Relaxed structures: amorphous SiO2/HfO2 with an oxide layer of 50% Ce and 50% La

Each slab has the added oxide between SiO2 below and HfO2 above. Learned potentials melted, quenched and relaxed it. DFT then relaxed only its middle, for up to 12 steps.

A slab (Ce4Hf24La4O110Si24), relaxed in r2SCAN:
166
Lattice="10.5 0 0 0 10.5 0 0 0 30" pbc="T T F"
O 3.003 5.303 5.371
O 2.218 7.992 5.404
O 0.328 6.162 5.604
O 0.389 10.054 5.641
O 3.007 0.001 5.934
O 3.948 2.685 5.925
Si 1.937 6.441 5.909
O 8.006 0.011 6.062
O 9.13 8.247 6.13
Si 4.059 4.326 6.217
O 5.602 4.932 6.151
Si 1.809 9.397 6.166
O 8.254 5.712 6.369
Si 9.46 9.825 6.425
Si 9.542 6.713 6.482
Si 3.913 1.186 6.643
O 5.473 0.71 6.799
Si 6.841 5.403 7.148
Si 6.946 0.243 7.305
O 2.064 6.485 7.534
O 3.537 4.511 7.698
O 1.465 8.93 7.729
O 9.767 10.467 7.915
O 6.519 6.773 7.972
O 10.076 6.903 8.009
O 3.166 1.264 8.089
O 7.048 4.171 8.204
O 6.835 9.361 8.175
O 7.665 1.368 8.257
Si 1.074 7.456 8.37
O 3.95 7.031 8.848
Si 9.141 1.09 8.931
Si 3.662 5.43 9.046
Si 6.793 7.977 9.031
O 10.055 2.446 9.167
O 3.923 9.593 9.423
Si 3.078 0.487 9.507
Si 6.378 4.05 9.702
O 8.283 7.879 9.67
O 4.992 4.865 9.778
O 0.711 7.795 9.916
O 1.6 0.136 9.954
Si 4.208 8.132 9.999
O 6.061 2.549 10.199
O 2.465 5.444 10.178
O 5.79 8.023 10.289
O 9.103 0.748 10.534
Si 9.62 7.492 10.493
O 9.671 5.88 10.559
O 3.789 1.351 10.692
Si 10.083 2.087 10.841
O 7.312 4.72 10.858
O 3.279 7.739 11.284
Si 5.117 1.936 11.373
Si 8.83 4.861 11.446
O 9.574 3.453 11.497
Si 2.567 6.261 11.633
O 9.701 8.354 11.838
Ce 0.997 9.641 11.809
O 0.591 1.526 11.958
O 5.92 0.836 12.239
O 4.684 3.111 12.428
O 3.568 5.382 12.543
O 1.279 6.582 12.504
O 8.661 5.434 12.942
O 7.546 2.676 13.181
Si 3.713 4.014 13.402
Si 6.906 1.213 13.493
O 8.059 0.071 13.611
O 1.509 10.087 13.621
Ce 6.734 4.56 13.802
O 2.416 3.369 14.069
La 0.635 1.77 14.352
La 10.411 6.401 14.351
O 6.515 6.629 14.351
O 4.651 4.403 14.668
O 6.095 1.407 14.881
O 8.975 8.29 14.883
O 9.949 3.951 14.983
Si 8.67 9.89 14.991
O 9.86 0.298 15.514
O 7.285 4.39 15.96
O 7.352 9.858 16.017
Ce 6.981 7.558 16.082
O 1.197 5.725 16.34
La 3.021 4.071 16.569
Hf 6.447 1.09 16.824
Ce 9.496 3.905 16.947
O 1.109 2.536 16.988
O 8.496 6.521 17.009
O 5.349 5.915 17.128
O 5.319 3.186 17.202
Si 6.227 4.511 17.189
O 8.185 2.065 17.329
O 4.678 0.629 17.537
La 1.261 6.844 18.423
O 7.077 4.752 18.591
O 7.081 10.405 18.627
O 3.152 5.427 18.658
O 9.95 5.334 18.768
O 6.577 7.689 18.803
O 3.345 8.107 18.772
Hf 1.209 1.786 18.914
O 3.014 2.887 18.87
O 9.778 8.033 18.901
O 9.943 2.856 19.027
Hf 4.747 6.692 19.057
Hf 8.344 6.59 19.159
O 10.303 0.327 19.278
Hf 4.501 1.472 19.292
Hf 8.379 1.38 19.352
O 6.448 2.227 19.367
O 2.594 0.399 19.542
Hf 6.639 9.296 20.304
Hf 3.032 4.232 20.445
O 4.954 5.239 20.433
Hf 3.202 9.222 20.449
Hf 6.586 3.91 20.5
Hf 10.094 4.232 20.539
Hf 9.923 9.24 20.465
O 4.936 10.421 20.501
O 1.326 5.329 20.591
O 8.27 5.263 20.733
O 1.295 2.746 20.835
O 1.315 8.414 20.805
O 8.264 10.459 20.842
O 4.849 7.915 20.864
O 8.252 7.931 20.883
O 8.351 2.731 20.97
O 4.653 2.809 20.983
O 3.05 3.907 22.596
O 6.547 3.907 22.592
O 10.048 3.909 22.593
O 3.05 9.154 22.579
O 6.554 9.158 22.578
O 10.057 9.155 22.576
O 3.051 1.379 22.783
O 6.55 1.381 22.787
O 10.053 1.381 22.781
O 3.053 6.625 22.779
O 6.552 6.628 22.771
O 10.052 6.627 22.776
Hf 1.302 2.496 23.075
Hf 4.801 2.497 23.079
Hf 8.302 2.497 23.076
Hf 1.303 7.742 23.059
Hf 4.802 7.744 23.058
Hf 8.302 7.745 23.057
Hf 3.052 5.16 24.177
Hf 6.551 5.163 24.172
Hf 10.05 5.161 24.175
Hf 3.051 10.403 24.167
Hf 6.552 10.405 24.168
Hf 10.054 10.404 24.164
O 1.297 3.862 24.549
O 8.299 3.867 24.548
O 1.302 9.106 24.535
O 4.805 9.111 24.53
O 8.304 9.112 24.53
O 1.302 1.048 24.596
O 4.798 1.052 24.602
O 8.305 1.053 24.597
O 4.803 3.865 24.552
O 1.302 6.305 24.593
O 4.803 6.309 24.593
O 8.299 6.311 24.591

A slab (Ce4Hf24La4O110Si24), relaxed in r2SCAN:
166
Lattice="10.5 0 0 0 10.5 0 0 0 29" pbc="T T F"
O 2.867 2.865 5.125
O 5.545 3.432 5.091
O 0.218 3.483 5.086
O 0.972 0.906 5.223
O 7.656 1.917 5.16
O 0.403 8.743 5.28
O 8.999 10.304 5.279
O 10.279 6.094 5.397
O 8.203 4.44 5.496
Si 1.363 2.436 5.613
Si 7.058 3.302 5.708
Si 9.795 4.607 5.847
O 2.228 7.192 5.809
Si 0.024 10.211 5.801
Si 7.805 0.562 6.025
Si 4.264 2.882 5.971
Si 0.621 7.326 6.02
O 6.435 10.212 6.021
O 4.045 9.175 6.27
O 4.459 1.349 6.499
Si 3.308 7.849 6.818
Si 5.028 10.358 6.803
O 4.31 6.599 7.108
O 1.403 2.57 7.235
O 4.238 3.925 7.228
O 6.815 3.069 7.279
O 0.079 10.281 7.439
O 10.083 4.404 7.458
O 8.265 0.832 7.57
O 2.075 5.135 7.64
O 0.199 7.421 7.605
Si 3.682 5.298 7.862
Si 1.043 3.939 8.035
O 2.537 8.238 8.207
O 5.268 10.115 8.382
Si 9.358 0.05 8.491
Si 7.096 3.466 8.825
Si 1.07 7.996 8.878
O 8.61 9.209 8.961
O 6.996 5.067 9.135
O 8.597 3.112 9.296
O 4.009 5.336 9.427
O 0.737 3.466 9.565
O 9.947 1.03 9.654
O 4.807 7.832 9.706
O 0.652 9.279 9.727
O 6.132 2.654 9.846
Si 5.08 9.433 9.866
Si 9.908 2.628 10.038
O 1.158 6.819 10.034
Si 8.002 8.761 10.37
Si 4.459 6.464 10.49
O 7.974 7.163 10.461
O 6.579 9.495 10.545
Si 7.25 5.721 10.614
O 4.165 10.083 11.019
O 5.775 5.948 11.281
O 9.91 2.522 11.645
O 8.074 4.708 11.562
O 3.278 6.639 11.564
Si 1.69 7.036 11.553
O 8.879 9.463 11.562
La 0.759 10.444 11.684
Ce 6.289 2.102 11.909
O 1.587 8.476 12.25
O 0.824 5.958 12.5
O 4.474 1.907 12.65
O 7.058 0.29 13.074
Si 8.265 9.674 13.119
Ce 9.432 4.084 13.2
La 4.351 9.827 13.391
O 7.775 8.246 13.628
O 2.362 0.61 13.73
O 6.672 3.374 13.732
O 2.022 4.009 13.658
O 9.675 10.132 13.833
Si 1.601 5.546 13.913
O 2.663 6.708 14.181
O 7.995 5.453 14.43
Ce 3.193 2.407 14.533
O 9.679 2.672 14.52
O 5.203 5.637 14.5
Si 6.531 4.76 14.571
O 0.386 5.529 15.043
O 4.929 1.037 15.123
La 9.073 7.401 15.316
O 4.919 8.474 15.478
La 10.31 0.816 15.744
Hf 3.882 6.617 15.724
O 6.421 4.212 16.17
O 1.926 1.868 16.256
O 2.9 4.927 16.339
O 8.074 9.291 16.278
Ce 6.357 1.783 16.516
O 7.052 6.751 16.723
O 1.978 7.364 16.675
Hf 6.362 8.688 16.926
O 8.607 1.751 17.079
Hf 1.117 5.401 17.073
Si 7.052 5.24 17.304
O 4.519 2.401 17.478
O 8.481 4.67 17.608
O 10.096 6.791 17.574
O 6.159 0.058 17.821
O 4.235 7.269 17.786
O 1.026 10.209 17.77
O 0.289 3.5 18.036
Hf 2.646 1.494 18.074
O 3.646 10.205 18.145
Hf 2.492 8.538 18.175
Hf 8.746 2.948 18.63
O 6.051 5.222 18.586
O 6.771 2.713 18.793
O 2.86 3.362 18.935
O 1.441 5.648 19.135
O 6.357 8.38 19.058
Hf 4.906 3.38 19.343
Hf 5.12 6.815 19.527
Hf 10.256 6.858 19.537
Hf 5.176 10.137 19.526
O 1.229 8.417 19.648
Hf 0.08 10.301 19.608
O 1.388 1.47 19.71
Hf 1.112 3.686 19.819
O 9.287 1.432 19.969
O 4.351 1.477 20.032
O 9.293 8.649 20.035
O 9.554 4.93 20.087
O 3.964 8.523 20.055
O 4.153 5.12 20.154
O 0.092 3.295 21.696
O 5.341 3.294 21.694
O 0.093 6.796 21.697
O 5.343 6.796 21.696
O 0.093 10.294 21.695
O 5.343 10.294 21.697
O 2.814 3.293 21.89
O 8.065 3.292 21.89
O 2.814 6.791 21.891
O 8.065 6.792 21.891
O 2.815 10.29 21.891
O 8.064 10.292 21.891
Hf 3.928 1.542 22.178
Hf 9.178 1.542 22.178
Hf 3.928 5.041 22.179
Hf 9.18 5.041 22.179
Hf 3.929 8.541 22.18
Hf 9.179 8.543 22.18
Hf 1.342 3.29 23.279
Hf 6.591 3.29 23.279
Hf 1.342 6.79 23.282
Hf 6.593 6.79 23.281
Hf 1.343 10.289 23.281
Hf 6.592 10.29 23.28
O 0.047 1.544 23.653
O 2.488 1.54 23.702
O 5.296 1.545 23.652
O 7.738 1.54 23.702
O 0.046 5.044 23.654
O 2.488 5.04 23.705
O 5.297 5.044 23.651
O 7.738 5.04 23.704
O 0.046 8.546 23.655
O 2.487 8.538 23.704
O 5.296 8.544 23.655
O 7.737 8.54 23.703

A slab (Ce4Hf24La4O110Si24), relaxed in r2SCAN:
166
Lattice="10.5 0 0 0 10.5 0 0 0 29" pbc="T T F"
O 1.528 5.65 5.017
O 10.086 7.745 5.117
O 2.357 2.89 5.219
O 7.409 8.107 5.205
O 4.692 8.739 5.158
O 2.846 0.21 5.266
O 0.362 1.265 5.292
O 3.949 4.829 5.642
O 2.122 8.178 5.637
Si 0.961 7.053 5.699
O 8.904 10.155 5.686
Si 1.901 1.433 5.78
Si 2.369 4.428 5.772
Si 8.849 8.543 5.838
O 8.444 2.309 5.918
O 6.804 4.389 5.931
Si 3.306 9.261 5.864
Si 5.981 8.136 5.968
Si 9.491 1.085 6.138
Si 5.364 5.053 6.412
O 5.612 6.641 6.452
Si 8.04 3.655 6.741
O 9.398 4.539 6.993
O 1.598 4.3 7.228
O 0.579 6.617 7.216
O 6.166 9.104 7.276
O 1.927 1.31 7.413
O 8.875 8.168 7.412
O 3.611 9.394 7.464
O 9.86 1.13 7.725
Si 0.256 5.11 7.731
O 5.057 4.369 7.843
O 7.438 3.297 8.218
Si 4.966 9.235 8.355
Si 0.757 1.27 8.53
Si 8.598 8.574 8.938
Si 6.108 4.007 8.992
O 4.89 7.768 9.146
O 8.325 10.132 9.178
O 0.157 5.417 9.32
O 1.026 10.349 9.327
O 5.377 10.439 9.332
O 0.814 2.495 9.564
O 7.429 7.681 9.563
O 9.903 8.08 9.687
O 6.336 5.392 9.757
O 5.412 2.897 9.987
Si 6.061 6.997 9.966
O 1.707 7.646 10.099
Ce 7.103 0.95 10.247
Si 0.271 6.822 10.211
Si 1.549 9.247 10.409
O 3.078 9.699 10.828
O 2.97 3.238 10.999
Si 1.39 2.75 11.078
Si 4.454 2.759 11.35
O 5.792 7.104 11.547
O 7.54 2.761 11.723
O 10.293 6.509 11.679
O 4.526 1.191 11.829
O 0.671 9.407 11.805
O 1.433 1.341 11.857
O 0.486 3.695 11.919
O 7.405 10.402 11.915
Si 3.78 10.258 12.155
O 5.147 3.658 12.529
Si 1.067 0.097 12.815
O 4.853 9.225 12.791
Si 6.776 3.411 12.987
Si 5.751 7.859 12.95
La 9.796 5.034 13.189
O 2.639 10.308 13.375
O 7.358 4.809 13.547
O 7.156 8.218 13.672
La 7.747 0.034 14.018
O 0.025 0.418 13.991
O 1.514 5.45 14.123
O 5 6.923 14.06
O 6.774 2.296 14.2
Ce 3.534 5.083 14.61
O 3.413 2.742 14.886
O 5.461 0.14 15.09
O 9.537 6.24 15.435
La 7.108 6.425 15.424
O 2.755 7.238 15.449
La 1.196 1.893 15.639
Ce 3.977 8.951 15.57
O 9.709 3.302 15.832
Ce 5.193 2.101 15.854
O 5.406 4.585 15.992
Hf 0.947 6.246 16.033
O 2.225 4.67 16.348
O 2.381 10.318 16.403
O 6.038 8.377 16.503
Hf 9.18 4.018 17.524
O 1.105 7.666 17.454
O 7.242 3.025 17.631
O 4.928 0.736 17.703
O 0.994 2.754 17.767
O 7.55 5.594 17.786
O 0.021 0.224 17.878
O 4.034 3.112 17.865
O 0.327 5.311 17.936
O 7.84 0.32 17.956
O 3.879 8.744 17.976
O 4.03 5.697 18.132
Hf 5.709 4.427 18.181
Hf 1.826 9.424 18.197
Hf 6.058 9.528 18.163
Hf 2.365 4.284 18.348
O 8.072 8.578 18.522
Si 9.212 9.866 18.663
O 9.302 2.875 19.238
O 10.343 8.785 19.282
Hf 0.598 1.726 19.427
Hf 4.149 1.702 19.409
Hf 7.482 1.807 19.374
Hf 0.562 6.887 19.413
Hf 7.51 6.845 19.48
Hf 3.975 7.194 19.456
O 5.809 8.105 19.578
O 2.277 0.371 19.659
O 5.769 2.95 19.688
O 2.359 2.86 19.826
O 2.247 8.13 19.792
O 5.871 0.375 19.947
O 2.203 5.629 19.904
O 5.906 5.604 19.896
O 9.195 0.416 19.983
O 9.274 5.973 19.951
O 0.55 1.583 21.58
O 4.051 1.582 21.582
O 7.553 1.584 21.581
O 0.553 6.831 21.58
O 4.052 6.832 21.577
O 7.551 6.834 21.579
O 0.556 4.306 21.776
O 4.054 4.305 21.777
O 7.554 4.307 21.775
O 0.558 9.556 21.778
O 4.054 9.555 21.777
O 7.554 9.557 21.776
Hf 2.307 0.17 22.067
Hf 5.804 0.171 22.066
Hf 9.306 0.17 22.064
Hf 2.304 5.42 22.064
Hf 5.804 5.42 22.063
Hf 9.305 5.42 22.062
Hf 0.554 2.834 23.165
Hf 4.054 2.835 23.166
Hf 7.554 2.835 23.165
Hf 0.555 8.084 23.164
Hf 4.054 8.082 23.164
Hf 7.553 8.084 23.164
O 2.302 1.542 23.537
O 5.804 1.542 23.537
O 9.304 1.538 23.537
O 2.306 6.791 23.534
O 5.802 6.791 23.534
O 9.303 6.788 23.534
O 2.304 3.983 23.594
O 5.805 3.982 23.591
O 9.304 3.98 23.587
O 2.305 9.232 23.596
O 5.804 9.232 23.592
O 9.305 9.228 23.587

A slab (Ce4Hf24La4O110Si24), relaxed in r2SCAN:
166
Lattice="10.5 0 0 0 10.5 0 0 0 30" pbc="T T F"
O 2.196 9.582 5.401
O 3.457 1.497 5.54
O 4.907 9.695 5.56
O 2.229 6.995 5.686
O 3.56 4.339 5.784
O 10.252 8.343 5.917
Si 3.481 10.419 5.971
Si 1.383 8.343 6.12
O 7.583 8.795 6.171
Si 2.72 5.62 6.45
Si 3.714 2.834 6.47
Si 6.082 9.27 6.636
O 10.402 2.577 6.681
O 9.355 0.16 6.756
O 1.267 4.969 6.771
Si 9.071 9.065 6.827
O 5.261 2.635 6.991
Si 0.986 3.529 7.445
O 6.335 0.138 7.452
Si 9.438 1.567 7.537
O 5.471 8.047 7.5
O 2.467 2.821 7.567
O 3.37 10.364 7.612
O 7.912 2.169 7.69
O 3.667 6.087 7.697
O 1.453 8.596 7.726
Si 6.341 1.71 7.807
O 9.073 8.654 8.416
Si 4.519 7.212 8.509
Si 2.511 9.425 8.63
O 0.241 3.894 8.818
O 10.253 1.353 8.931
O 9.43 6.233 9.157
O 3.45 8.221 9.22
O 6.354 1.696 9.412
O 5.362 6.382 9.598
Si 8.948 7.68 9.709
O 1.604 10.244 9.732
Si 9.84 4.807 9.756
O 8.468 4 10.107
Si 0.723 1.124 10.187
O 7.441 7.681 10.297
O 4.17 1.486 10.456
O 1.861 2.135 10.711
Si 5.698 1.663 10.854
Si 6.24 6.785 10.939
O 0.255 5.092 11.034
O 9.901 8.045 10.977
O 10.168 1.512 11.429
O 6.201 3.098 11.503
Si 7.572 3.98 11.454
Si 3.063 1.487 11.649
O 6.933 5.461 11.669
O 5.968 0.533 11.959
O 5.218 7.405 11.978
O 2.775 0.034 12.243
O 2.685 5.4 12.332
Si 1.098 5.223 12.395
La 3.097 8.275 12.413
O 8.592 3.365 12.576
Si 9.947 7.838 12.613
O 3.59 2.545 12.744
Si 10.032 2.582 12.672
O 8.207 0.045 12.851
O 0.672 6.747 12.939
O 0.04 9.312 13.11
O 0.57 3.808 13.15
Si 6.697 0.346 13.409
Ce 4.474 4.358 13.382
O 8.646 7.354 13.362
Si 9.545 10.457 13.732
O 10.132 1.52 13.932
O 6.079 9.527 14.133
O 6.646 1.641 14.366
O 3.789 8.176 14.474
O 6.043 4.697 14.843
O 3.308 4.179 15.008
Si 4.989 8.954 15.225
O 9.075 9.982 15.173
La 7.68 6.668 15.347
O 8.547 4.49 15.87
O 4.361 10.245 16.003
Ce 6.956 3.018 16.087
La 0.056 3.38 16.249
O 5.769 7.947 16.244
O 1.216 9.526 16.717
O 8.753 1.951 17.047
Hf 3.377 4.176 16.998
O 1.528 4.935 16.965
O 8.899 7.796 17.009
Hf 2.825 0.075 17.123
O 2.002 2.048 17.083
O 5.018 2.812 17.159
Ce 9.556 9.849 17.177
O 3.859 5.956 17.808
La 1.54 7.106 18.054
O 3.361 8.94 18.499
Ce 5.292 7.5 18.599
O 10.127 6.023 18.746
O 7.033 6.17 18.666
O 10.493 0.821 18.819
O 7.116 8.813 18.835
O 3.446 0.944 18.875
O 6.887 0.985 18.855
O 10.446 3.359 18.873
O 7 3.469 18.862
O 10.3 8.69 18.948
O 3.332 3.494 19.018
Hf 8.658 2.128 19.195
Hf 5.245 2.171 19.216
Hf 8.661 7.351 19.21
Hf 1.641 2.163 19.287
O 1.793 5.899 20.151
O 5.1 5.939 20.35
Hf 10.412 4.831 20.358
Hf 6.914 4.851 20.365
Hf 3.42 9.935 20.417
Hf 6.913 10.071 20.418
Hf 3.418 4.86 20.516
Hf 0.022 9.983 20.49
O 8.705 0.654 20.592
O 1.713 0.729 20.68
O 5.149 0.691 20.656
O 8.618 5.937 20.729
O 5.133 8.669 20.733
O 8.701 3.418 20.832
O 1.619 3.448 20.911
O 5.228 3.422 20.853
O 8.671 8.636 20.903
O 1.722 8.727 20.882
O 3.425 4.567 22.545
O 6.927 4.569 22.544
O 10.426 4.569 22.544
O 3.422 9.816 22.525
O 6.924 9.817 22.527
O 10.426 9.817 22.526
O 3.43 2.043 22.734
O 6.929 2.045 22.736
O 10.427 2.046 22.735
O 3.427 7.291 22.728
O 6.926 7.29 22.727
O 10.426 7.29 22.727
Hf 1.679 3.16 23.03
Hf 5.178 3.159 23.031
Hf 8.677 3.161 23.03
Hf 1.677 8.408 23.01
Hf 5.177 8.408 23.01
Hf 8.677 8.406 23.01
Hf 3.428 0.569 24.113
Hf 6.928 0.571 24.114
Hf 10.428 0.571 24.113
Hf 3.426 5.828 24.124
Hf 6.926 5.827 24.125
Hf 10.426 5.827 24.123
O 1.678 1.721 24.55
O 1.675 4.535 24.499
O 5.176 4.536 24.498
O 8.675 4.535 24.499
O 1.675 6.977 24.543
O 5.176 6.978 24.545
O 8.676 6.976 24.545
O 1.678 9.782 24.478
O 5.175 9.782 24.477
O 8.68 9.78 24.478
O 5.18 1.72 24.552
O 8.678 1.72 24.552

A slab (Ce4Hf24La4O110Si24), relaxed in r2SCAN:
166
Lattice="10.5 0 0 0 10.5 0 0 0 30" pbc="T T F"
O 2.8 1.732 5.436
O 3.78 4.45 5.53
O 2.109 9.531 5.669
O 5.702 6.305 5.785
O 2.849 6.98 5.861
Si 3.501 2.99 6.219
Si 4.111 5.93 6.18
O 8.087 7.658 6.255
Si 2.239 0.499 6.367
Si 1.842 8.138 6.51
O 0.204 7.961 6.567
O 4.866 2.257 6.709
O 8.111 5.045 6.657
Si 7.133 6.383 6.657
O 0.777 1.049 6.794
O 9.102 10.183 6.772
Si 9.228 8.556 7.024
O 8.94 2.442 7.082
Si 9.775 1.052 7.381
O 2.535 3.349 7.483
O 3.264 0.193 7.648
Si 8.142 3.76 7.682
O 4.159 5.885 7.804
O 6.579 3.515 7.96
O 2.259 8.384 8.079
Si 5.511 2.351 8.183
O 6.653 6.576 8.199
O 4.837 8.443 8.213
Si 3.508 9.333 8.542
Si 5.133 6.892 8.647
O 8.918 8.432 8.615
O 6.283 1.079 8.829
O 9.939 0.973 9.001
Si 2.794 3.078 9.052
O 8.663 4.085 9.193
O 4.367 2.756 9.252
O 1.954 1.754 9.553
O 2.194 4.3 9.929
Si 8.548 8.62 10.143
O 3.663 9.628 10.115
Si 0.528 1.382 10.205
O 4.755 6.84 10.206
Si 6.904 0.916 10.336
O 7.681 9.994 10.344
Si 8.93 3.347 10.566
O 10.409 2.781 10.733
O 7.926 2.084 10.8
O 7.563 7.511 10.771
O 10.01 8.511 10.798
O 1.388 6.514 11.105
Si 2.045 5.048 11.372
O 0.636 0.443 11.527
O 5.784 0.863 11.486
O 6.183 5.182 11.6
Si 4.844 6.014 11.631
Ce 5.188 9.217 11.672
O 8.693 4.268 11.843
Si 0.321 7.523 11.816
O 3.563 5.119 11.897
Hf 7.887 6.11 12.149
O 1.259 4.327 12.582
O 9.739 6.673 12.606
O 4.83 7.242 12.712
O 1.05 8.622 12.741
Si 0.512 10.146 12.979
O 6.9 9.159 13.117
O 4.02 10.218 13.233
O 9.415 10.245 13.434
O 2.937 2.545 13.533
Ce 8.473 2.483 13.517
O 6.436 3.148 13.498
O 0.111 2.324 13.756
Si 1.478 3.224 13.771
Ce 4.931 1.871 13.945
O 7.294 6.538 13.979
O 1.55 0.035 14.187
Si 7.926 9.85 14.175
O 7.272 0.867 14.403
Si 3.062 10.007 14.568
O 8.64 4.279 14.744
Ce 4.963 7.173 15.145
O 3.252 8.511 15.111
O 3.793 5.551 15.239
Si 7.872 5.64 15.187
O 1.51 3.823 15.301
O 3.818 0.551 15.584
O 8.083 9.109 15.568
O 6.479 5.382 15.961
O 8.931 6.3 16.195
O 4.822 2.996 16.337
Hf 3.06 4.279 16.605
La 10.137 4.327 16.826
O 5.597 7.82 17.202
O 7.817 2.94 17.405
Hf 6.165 4.062 17.467
O 1.728 5.398 17.594
La 8.203 8.003 17.613
La 4.583 1.022 17.842
O 4.307 5.125 18.009
O 2.7 2.645 18.122
O 10.333 8.249 18.536
O 6.829 0.372 18.603
O 10.219 2.815 18.598
O 6.788 5.713 18.691
O 2.759 10.473 18.743
O 10.014 0.362 18.814
O 9.98 5.511 18.819
Hf 4.973 6.9 18.885
Hf 8.421 1.692 18.959
O 3.056 7.517 19.029
Hf 1.114 6.815 19.072
Hf 1.265 1.486 19.159
O 5.694 3.209 19.302
O 8.125 8.599 19.97
La 3.286 4.055 20.144
O 5.106 8.517 20.093
O 8.317 3.156 20.32
Hf 10.015 9.413 20.284
Hf 10.122 4.256 20.361
Hf 6.842 4.609 20.427
Hf 3.043 9.303 20.354
Hf 6.581 9.9 20.402
O 1.289 2.939 20.531
O 1.247 8.305 20.611
O 1.315 5.589 20.72
O 5.017 5.682 20.746
O 1.34 0.306 20.819
O 4.787 0.431 20.785
O 8.36 0.519 20.825
O 8.474 5.62 20.933
O 3.124 4.482 22.477
O 6.624 4.481 22.479
O 10.124 4.483 22.48
O 3.125 9.731 22.477
O 6.624 9.732 22.478
O 10.123 9.733 22.477
O 3.125 1.758 22.673
O 6.625 1.759 22.675
O 10.124 1.759 22.674
O 3.125 7.009 22.675
O 6.626 7.008 22.674
O 10.126 7.011 22.671
Hf 1.373 0.646 22.959
Hf 4.875 0.646 22.962
Hf 8.373 0.647 22.962
Hf 1.374 5.897 22.962
Hf 4.875 5.896 22.962
Hf 8.375 5.896 22.962
Hf 3.125 3.232 24.061
Hf 6.624 3.233 24.063
Hf 10.125 3.232 24.063
Hf 3.125 8.482 24.062
Hf 6.626 8.481 24.062
Hf 10.125 8.481 24.06
O 1.378 4.527 24.434
O 4.871 4.527 24.435
O 8.371 4.528 24.437
O 1.373 9.777 24.433
O 4.874 9.776 24.435
O 8.373 9.777 24.435
O 1.374 2.086 24.485
O 4.874 2.086 24.486
O 8.375 2.088 24.487
O 1.373 7.336 24.487
O 4.875 7.336 24.487
O 8.377 7.336 24.487
